Relaxed surfaces of Ba2SnHfO6 (P4/mmm)

Miller indices refer to the conventional cell with roughly a = 4.2 Å, c = 16.6 Å. A slab's termination, or an adsorbate's site, needn't be the most stable one. Unless it was free, the lattice is the bulk crystal's, which may come from another functional.

A (001) slab (4 Ba, 2 Hf, 12 O and 2 Sn atoms), relaxed in r2SCAN with the first 10 atoms held:
20
Lattice="4.1606 0 0 0 4.1606 0 0 0 30.3154" pbc="T T F"
O 0 0 12.009
Ba 2.08 2.08 12.001
Hf 0 0 14.1
O 2.08 0 14.104
O 0 2.08 14.104
O 0 0 16.186
Ba 2.08 2.08 16.186
Hf 0 0 18.273
O 2.08 0 18.269
O 0 2.08 18.269
O 0 0 7.904
Ba 2.08 2.08 8.04
Sn 0 0 9.936
O 2.08 0 9.964
O 0 2.08 9.964
O 0 0 20.37
Ba 2.08 2.08 20.428
Sn 0 0 22.382
O 2.08 0 22.39
O 0 2.08 22.39

A (101) slab (24 Ba, 12 Hf, 72 O and 12 Sn atoms), relaxed in r2SCAN:
120
Lattice="8.3212 0 0 0 17.0869 0 0 0 27.9062" pbc="T T F"
Ba 2.083 7.835 8.043
O 8.315 16.232 8.034
O 2.266 0.782 8.271
O 6.061 0.831 8.307
Sn 0.006 0.996 8.472
O 0.284 9.693 8.475
O 3.869 9.733 8.47
Sn 4.155 1.197 8.581
O 0.023 2.941 8.784
Ba 2.072 11.625 9.024
Ba 6.247 11.558 9.007
O 4.121 3.08 9.058
O 2.079 5.181 9.099
O 6.252 5.011 9.441
O 4.213 13.528 9.433
Hf 0.007 4.956 9.472
Hf 4.175 5.047 9.534
O 8.262 13.41 9.454
O 0.057 6.973 9.835
O 4.097 7.059 9.764
Ba 6.344 15.439 9.788
Ba 1.961 15.457 9.801
Hf 4.181 9.083 10.31
Hf 8.298 9.054 10.318
O 4.146 0.368 10.402
O 6.239 9.146 10.443
O 0.013 0.64 10.482
O 2.079 8.96 10.551
Ba 2.066 2.439 11.002
Ba 6.27 2.461 10.979
O 0.021 11.005 11.033
O 4.137 11.048 11.019
O 0.099 4.45 11.337
O 4.076 4.648 11.424
Sn 8.314 13.036 11.433
Sn 4.163 13.085 11.413
O 6.24 12.992 11.486
O 2.075 13.055 11.452
O 8.311 15.095 11.85
Ba 2.066 6.595 11.937
Ba 6.262 6.592 11.881
O 4.172 15.058 11.983
O 6.241 0.004 12.402
O 4.188 8.436 12.437
Sn 4.166 17.031 12.436
O 2.079 17.082 12.416
O 8.296 8.483 12.458
Sn 8.315 17.055 12.46
O 4.165 1.989 12.855
Ba 2.084 10.585 12.906
Ba 6.236 10.591 12.921
O 8.317 1.979 12.975
O 6.244 4.027 13.34
O 2.082 3.998 13.391
Hf 0.012 3.987 13.508
Hf 4.154 3.99 13.496
O 0.013 12.553 13.459
O 4.144 12.58 13.463
O 0 6.019 13.887
Ba 2.079 14.554 13.949
O 4.161 6.002 14.019
Ba 6.24 14.554 13.957
Hf 4.173 8.034 14.399
Hf 8.315 8.031 14.411
O 8.305 16.528 14.444
O 4.173 16.555 14.448
O 6.243 8.023 14.515
O 2.083 7.995 14.566
O 4.157 10.043 14.931
Ba 2.075 1.43 14.985
Ba 6.244 1.436 15
O 0.004 10.032 15.051
O 4.136 3.538 15.448
Sn 4.154 12.053 15.446
O 0.028 3.585 15.469
O 2.081 12.017 15.504
O 6.239 12.027 15.49
Sn 0.005 12.077 15.47
O 0.011 14.051 15.924
Ba 2.101 5.429 16.026
Ba 6.227 5.426 15.969
O 4.15 14.014 16.056
O 2.08 16.116 16.42
O 8.237 7.373 16.482
Sn 0.003 16.023 16.494
Sn 4.153 16.072 16.473
O 6.236 16.053 16.454
O 4.259 7.571 16.569
O 4.182 1.016 16.874
O 8.298 0.974 16.888
Ba 2.109 9.561 16.927
Ba 6.226 9.583 16.904
O 6.239 3.061 17.355
O 4.173 11.382 17.424
O 2.079 2.875 17.463
O 8.306 11.653 17.504
Hf 0.02 2.938 17.597
Hf 4.137 2.967 17.588
O 4.217 5.048 18.072
O 8.257 4.962 18.142
Ba 2.184 13.669 18.118
Ba 6.122 13.651 18.106
Hf 0.015 6.974 18.372
Hf 4.167 7.065 18.434
O 2.091 7.01 18.466
O 0.052 15.58 18.473
O 4.101 15.698 18.452
O 6.239 6.84 18.807
O 8.281 8.942 18.848
Ba 6.232 0.396 18.882
Ba 2.087 0.463 18.899
O 4.183 9.08 19.122
Sn 8.316 10.824 19.325
O 4.445 2.328 19.431
O 8.029 2.289 19.436
Sn 4.166 11.026 19.434
O 1.9 11.19 19.6
O 6.427 11.239 19.635
Ba 6.244 4.187 19.863
O 4.155 12.877 19.872

A (001) slab (4 Ba, 2 Hf, 12 O and 2 Sn atoms), relaxed in r2SCAN with the first 10 atoms held:
20
Lattice="4.1606 0 0 0 4.1606 0 0 0 30.2819" pbc="T T F"
O 0 0 12.009
Ba 2.08 2.08 12.009
Sn 0 0 14.066
O 2.08 0 14.071
O 0 2.08 14.071
O 0 0 16.118
Ba 2.08 2.08 16.11
Hf 0 0 18.209
O 2.08 0 18.213
O 0 2.08 18.213
O 0 0 7.9
Ba 2.08 2.08 8.035
Sn 0 0 9.931
O 2.08 0 9.955
O 0 2.08 9.955
O 0 0 20.313
Ba 2.08 2.08 20.392
Hf 0 0 22.283
O 2.08 0 22.336
O 0 2.08 22.336

A (100) slab (12 Ba, 6 Hf, 36 O and 6 Sn atoms), relaxed in r2SCAN with the first 20 atoms held:
60
Lattice="4.1606 0 0 0 16.5726 0 0 0 26.2016" pbc="T T F"
O 0 0 12.061
Sn 0 2.057 12.061
O 2.08 2.061 12.061
O 0 4.109 12.061
Hf 0 6.2 12.061
O 2.08 6.204 12.061
O 0 8.286 12.061
Hf 0 10.373 12.061
O 2.08 10.369 12.061
O 0 12.463 12.061
Sn 0 14.515 12.061
O 2.08 14.511 12.061
Ba 2.08 0 14.141
O 0 2.061 14.141
Ba 2.08 4.101 14.141
O 0 6.204 14.141
Ba 2.08 8.286 14.141
O 0 10.369 14.141
Ba 2.08 12.472 14.141
O 0 14.511 14.141
O 0 4.091 7.901
O 2.08 6.2 7.911
O 0 8.286 7.938
O 2.08 10.373 7.911
O 0 12.481 7.901
O 0 0 7.954
O 2.08 2.048 7.98
Sn 0 2.055 7.971
Hf 0 6.201 7.977
Hf 0 10.372 7.977
Sn 0 14.517 7.971
O 2.08 14.525 7.98
Ba 2.08 0 9.937
Ba 2.08 4.08 9.905
O 0 6.194 9.937
Ba 2.08 8.286 9.877
O 0 10.378 9.937
Ba 2.08 12.493 9.905
O 0 2.069 10
O 0 14.504 10
O 0 0 16.218
Sn 0 2.065 16.233
O 2.08 2.067 16.218
O 0 4.124 16.226
O 0 8.286 16.25
O 0 12.449 16.226
Sn 0 14.508 16.233
O 2.08 14.505 16.218
Hf 0 6.205 16.28
O 2.08 6.212 16.254
Hf 0 10.367 16.28
O 2.08 10.361 16.254
Ba 2.08 0 18.138
Ba 2.08 4.099 18.175
Ba 2.08 8.286 18.205
Ba 2.08 12.474 18.175
O 0 2.067 18.276
O 0 6.207 18.31
O 0 10.366 18.31
O 0 14.506 18.276

A (201) slab (20 Ba, 10 Hf, 60 O and 10 Sn atoms), relaxed in r2SCAN with the first 45 atoms held:
100
Lattice="4.1606 0 0 0 33.4053 0 0 0 27.412" pbc="T T F"
Ba 2.08 12.116 11.517
O 0 28.81 11.516
O 0 14.139 11.771
Sn 0 30.846 11.772
O 2.08 30.842 11.771
Ba 2.08 16.184 12.028
O 0 32.887 12.028
Sn 0 1.523 12.284
O 2.08 1.527 12.285
O 0 18.23 12.285
O 0 3.559 12.54
Ba 2.08 20.253 12.539
Hf 0 5.633 12.8
O 2.08 5.638 12.801
O 0 22.34 12.801
O 0 7.704 13.06
Ba 2.08 24.406 13.06
Hf 0 9.774 13.32
O 2.08 9.77 13.32
O 0 26.472 13.32
O 0 11.848 13.581
Ba 2.08 28.559 13.582
Sn 0 13.884 13.836
O 2.08 13.88 13.836
O 0 30.583 13.836
O 0 15.925 14.092
Ba 2.08 32.628 14.092
O 0 1.268 14.349
Sn 0 17.967 14.349
O 2.08 17.971 14.349
Ba 2.08 3.292 14.603
O 0 20.003 14.604
O 0 5.378 14.865
Hf 0 22.077 14.865
O 2.08 22.081 14.865
Ba 2.08 7.444 15.124
O 0 24.147 15.124
O 0 9.51 15.384
Hf 0 26.217 15.384
O 2.08 26.213 15.384
Ba 2.08 11.597 15.646
O 0 28.292 15.645
O 0 13.621 15.9
Sn 0 30.328 15.9
O 2.08 30.324 15.9
O 0 0.294 7.949
Sn 0 2.219 8.227
O 2.08 2.256 8.244
O 0 4.218 8.374
O 2.08 6.269 8.695
Hf 0 6.225 8.759
O 0 8.305 8.965
O 2.08 10.353 9.235
Hf 0 10.328 9.276
O 0 12.431 9.43
Ba 2.08 29.406 9.591
Ba 2.08 33.254 9.648
O 0 30.863 9.723
Sn 0 14.411 9.77
O 2.08 14.458 9.808
O 0 16.471 10.011
O 0 1.916 10.272
Sn 0 18.482 10.288
O 2.08 18.543 10.304
Ba 2.08 3.836 10.479
O 0 20.542 10.504
O 0 5.957 10.699
O 2.08 22.65 10.807
Ba 2.08 7.997 10.929
Hf 0 22.555 10.855
O 0 24.689 11.083
O 2.08 26.876 11.056
O 0 10.102 11.224
Hf 0 26.68 11.378
Ba 2.08 15.771 16.074
O 0 32.35 16.135
Sn 0 1.023 16.419
O 2.08 0.973 16.393
O 0 17.741 16.375
Ba 2.08 19.764 16.544
O 0 3.039 16.652
O 2.08 5.067 16.939
O 0 21.828 16.871
Hf 0 5.146 16.982
O 0 7.173 17.106
Ba 2.08 23.94 17.085
O 2.08 9.181 17.383
O 0 25.878 17.372
Hf 0 9.247 17.581
O 0 11.355 17.634
Ba 2.08 28.16 17.609
Sn 0 13.27 17.926
O 0 29.966 17.919
O 2.08 13.788 18.08
Ba 2.08 32.236 18.076
O 0 0.668 18.431
Ba 2.08 2.896 18.607
O 0 4.747 18.974
Ba 2.08 7.025 19.243
O 0 8.539 19.424

A (201) slab (40 Ba, 20 Hf, 120 O and 20 Sn atoms), relaxed in r2SCAN with the first 76 atoms held:
200
Lattice="8.3212 0 0 0 33.4053 0 0 0 26.1206" pbc="T T F"
Hf 0 9.774 11.256
O 2.08 9.77 11.256
Hf 4.161 9.774 11.256
O 6.241 9.77 11.256
O 0 26.472 11.256
O 4.161 26.472 11.256
O 0 11.848 11.516
O 4.161 11.848 11.516
Ba 2.08 28.559 11.517
Ba 6.241 28.559 11.517
Sn 0 13.884 11.772
O 2.08 13.88 11.771
Sn 4.161 13.884 11.772
O 6.241 13.88 11.771
O 0 30.583 11.771
O 4.161 30.583 11.771
O 0 15.925 12.028
O 4.161 15.925 12.028
Ba 2.08 32.628 12.028
Ba 6.241 32.628 12.028
O 0 1.268 12.285
O 4.161 1.268 12.285
Sn 0 17.967 12.284
O 2.08 17.971 12.285
Sn 4.161 17.967 12.284
O 6.241 17.971 12.285
Ba 2.08 3.292 12.539
Ba 6.241 3.292 12.539
O 0 20.003 12.54
O 4.161 20.003 12.54
O 0 5.378 12.801
O 4.161 5.378 12.801
Hf 0 22.077 12.8
O 2.08 22.081 12.801
Hf 4.161 22.077 12.8
O 6.241 22.081 12.801
Ba 2.08 7.444 13.06
Ba 6.241 7.444 13.06
O 0 24.147 13.06
O 4.161 24.147 13.06
O 0 9.51 13.32
O 4.161 9.51 13.32
Hf 0 26.217 13.32
O 2.08 26.213 13.32
Hf 4.161 26.217 13.32
O 6.241 26.213 13.32
Ba 2.08 11.597 13.582
Ba 6.241 11.597 13.582
O 0 28.292 13.581
O 4.161 28.292 13.581
O 0 13.621 13.836
O 4.161 13.621 13.836
Sn 0 30.328 13.836
O 2.08 30.324 13.836
Sn 4.161 30.328 13.836
O 6.241 30.324 13.836
Ba 2.08 15.666 14.092
Ba 6.241 15.666 14.092
O 0 32.369 14.092
O 4.161 32.369 14.092
Sn 0 1.005 14.349
O 2.08 1.009 14.349
Sn 4.161 1.005 14.349
O 6.241 1.009 14.349
O 0 17.712 14.349
O 4.161 17.712 14.349
O 0 3.041 14.604
O 4.161 3.041 14.604
Ba 2.08 19.735 14.603
Ba 6.241 19.735 14.603
Hf 0 5.115 14.865
O 2.08 5.119 14.865
Hf 4.161 5.115 14.865
O 6.241 5.119 14.865
O 0 21.822 14.865
O 4.161 21.822 14.865
O 0 16.636 7.944
Ba 2.078 0.059 8.049
O 2.263 18.329 8.088
O 6.061 18.335 8.091
O 0.241 1.906 8.234
O 3.92 1.908 8.233
Sn 8.319 18.512 8.214
Sn 4.161 18.754 8.284
O 0.001 20.497 8.356
O 4.16 20.697 8.434
Ba 6.237 3.74 8.525
Ba 2.078 3.886 8.541
O 4.204 5.894 8.675
O 8.282 5.899 8.675
O 2.07 22.633 8.736
O 6.252 22.633 8.735
Hf 0 22.609 8.772
Hf 4.16 22.684 8.797
Ba 6.24 7.927 9.04
O 0 24.65 9
O 4.161 24.717 8.964
Ba 2.077 7.981 9.06
O 0.016 10.037 9.215
O 4.148 10.04 9.216
Hf 0 26.726 9.302
O 2.077 26.714 9.261
Hf 4.161 26.749 9.303
O 6.244 26.715 9.255
O 0.005 28.773 9.475
O 4.155 28.792 9.468
O 2.079 30.85 9.532
Ba 2.079 12.021 9.577
Ba 6.241 12.018 9.578
O 4.163 14.14 9.73
O 8.32 14.085 9.756
Ba 1.982 15.955 9.82
Ba 6.338 15.954 9.823
Sn 4.178 30.792 9.775
O 6.242 30.776 9.772
Sn 8.305 30.784 9.776
O 0.106 32.785 9.861
O 4.054 32.789 9.858
Sn 4.182 1.517 10.191
Sn 8.299 1.516 10.192
O 4.161 18.299 10.239
O 6.24 1.565 10.293
O 0.001 18.384 10.254
O 2.081 1.444 10.356
O 4.171 3.564 10.517
O 8.312 3.564 10.515
Ba 2.057 20.232 10.474
Ba 6.264 20.232 10.474
Hf 4.168 5.639 10.691
Hf 8.312 5.638 10.69
O 2.08 5.658 10.703
O 6.241 5.655 10.739
O -0.001 22.312 10.716
O 4.161 22.407 10.743
Ba 2.073 24.431 10.928
Ba 6.248 24.431 10.928
O 0.003 7.708 10.985
O 4.158 7.708 10.984
O 4.164 7.181 15.135
O 8.319 7.181 15.137
Ba 2.087 23.863 15.192
Ba 6.234 23.863 15.193
O 2.08 9.234 15.381
O 6.241 9.231 15.417
Hf 0.008 9.25 15.43
Hf 4.152 9.251 15.43
O 0.001 25.887 15.378
O 4.16 25.982 15.405
O 0.01 11.325 15.604
O 4.151 11.325 15.606
Ba 2.103 28.062 15.647
Ba 6.218 28.062 15.647
O 2.079 13.324 15.828
O 6.241 13.445 15.765
Sn 0.021 13.372 15.93
Sn 4.138 13.373 15.929
O 4.162 29.91 15.866
O 0 29.995 15.881
O 4.266 15.509 16.259
O 8.215 15.506 16.263
Sn 0.018 17.502 16.345
O 2.082 17.518 16.349
Sn 4.144 17.51 16.345
Ba 2.177 32.34 16.297
Ba 6.142 32.339 16.3
O 0.002 0.749 16.391
O 4.159 0.804 16.365
Ba 2.08 2.871 16.543
Ba 6.239 2.867 16.543
O 6.239 17.444 16.589
O 4.166 19.521 16.646
O 8.316 19.502 16.653
Hf 0 21.546 16.818
Hf 4.16 21.568 16.819
O 8.308 4.848 16.905
O 4.177 4.852 16.906
O 2.084 21.579 16.865
O 6.238 21.58 16.86
Ba 6.237 6.908 17.061
Ba 2.079 6.962 17.081
O 4.161 23.644 17.121
O 0 23.577 17.157
Hf 0 25.61 17.323
Hf 4.16 25.685 17.349
O 0.044 8.995 17.446
O 4.121 8.99 17.445
O 2.091 25.661 17.386
O 6.231 25.661 17.385
Ba 6.239 11.003 17.579
Ba 2.077 11.148 17.596
O 0 27.597 17.687
O 4.162 27.797 17.765
Sn 0 29.54 17.837
O 4.401 12.983 17.886
O 8.081 12.98 17.887
Sn 4.159 29.782 17.907
O 1.9 29.96 18.03
O 6.424 29.965 18.033
Ba 6.238 14.83 18.071
O 4.16 31.658 18.176

A (100) slab (24 Ba, 12 Hf, 72 O and 12 Sn atoms), relaxed in r2SCAN:
120
Lattice="4.1606 0 0 0 33.1451 0 0 0 28.2819" pbc="T T F"
O 0 4.173 7.824
O 2.08 14.857 7.805
O 0 0.239 7.882
O 2.08 6.236 7.924
O 0 8.277 7.914
O 2.08 10.367 7.915
O 0 12.408 7.934
Sn 0 14.355 7.94
Sn 0 2.177 7.961
O 2.08 2.208 7.95
Hf 0 6.203 7.993
Hf 0 10.287 7.996
Ba 2.08 32.956 9.557
O 0 6.196 9.948
Ba 2.08 8.244 9.948
O 0 10.353 9.941
O 0 14.64 9.93
O 0 2.218 10.012
Ba 2.08 4.085 9.979
Ba 2.08 12.389 10.01
O 0 22.755 9.985
O 0 26.864 9.979
O 0 30.858 9.987
Ba 2.08 16.669 10.118
O 0 18.654 10.052
Ba 2.08 20.664 10.126
Ba 2.08 24.849 10.065
Ba 2.08 29.041 10.061
Sn 0 2.032 12.028
O 2.08 6.228 12.028
O 0 8.292 12.011
O 2.08 10.393 11.996
O 0 12.465 11.972
O 2.08 14.511 11.995
Hf 0 22.765 12
O 2.08 22.777 12.048
Hf 0 26.928 11.981
Sn 0 31.072 11.991
O 0 33.127 12.023
O 2.08 2.081 12.092
O 0 4.127 12.109
Hf 0 6.185 12.103
Hf 0 10.342 12.107
Sn 0 14.508 12.098
O 0 16.543 12.058
Sn 0 18.627 12.091
O 2.08 18.652 12.109
O 0 20.692 12.107
O 0 24.839 12.059
O 2.08 26.894 12.058
O 0 28.979 12.115
O 2.08 30.995 12.08
Ba 2.08 33.136 14.027
O 0 2.024 14.126
Ba 2.08 4.072 14.103
O 0 6.251 14.125
O 0 10.338 14.113
Ba 2.08 24.834 14.118
Ba 2.08 29.035 14.096
O 0 31.051 14.127
Ba 2.08 8.261 14.163
Ba 2.08 12.462 14.186
O 0 14.478 14.155
O 0 18.596 14.156
Ba 2.08 20.644 14.179
O 0 22.824 14.157
O 0 26.91 14.169
Ba 2.08 16.563 14.255
Sn 0 2.054 16.191
O 2.08 2.079 16.173
O 0 4.12 16.175
O 2.08 6.204 16.234
O 0 8.267 16.223
O 2.08 10.321 16.223
O 0 12.407 16.167
O 2.08 14.422 16.202
O 2.08 18.654 16.189
O 0 20.699 16.173
Hf 0 22.758 16.179
Hf 0 26.914 16.175
Sn 0 31.08 16.183
O 0 33.116 16.223
Hf 0 6.193 16.281
Hf 0 10.355 16.301
Sn 0 14.5 16.291
O 0 16.555 16.259
Sn 0 18.605 16.254
O 2.08 22.801 16.254
O 0 24.865 16.27
O 2.08 26.966 16.286
O 0 29.037 16.31
O 2.08 31.084 16.287
Ba 2.08 0.096 18.164
O 0 2.081 18.23
Ba 2.08 4.091 18.156
Ba 2.08 8.277 18.217
Ba 2.08 12.469 18.221
O 0 6.182 18.297
O 0 10.292 18.303
O 0 14.286 18.295
O 0 18.791 18.27
Ba 2.08 20.658 18.303
O 0 22.769 18.334
Ba 2.08 24.816 18.334
O 0 26.926 18.341
Ba 2.08 28.962 18.271
O 0 31.213 18.352
Ba 2.08 16.383 18.725
Sn 0 18.75 20.321
O 2.08 18.781 20.332
Hf 0 22.776 20.289
Hf 0 26.86 20.286
O 0 28.981 20.348
Sn 0 30.927 20.342
O 0 16.812 20.4
O 2.08 22.809 20.358
O 0 24.85 20.368
O 2.08 26.939 20.367
O 0 20.745 20.458
O 2.08 31.429 20.477
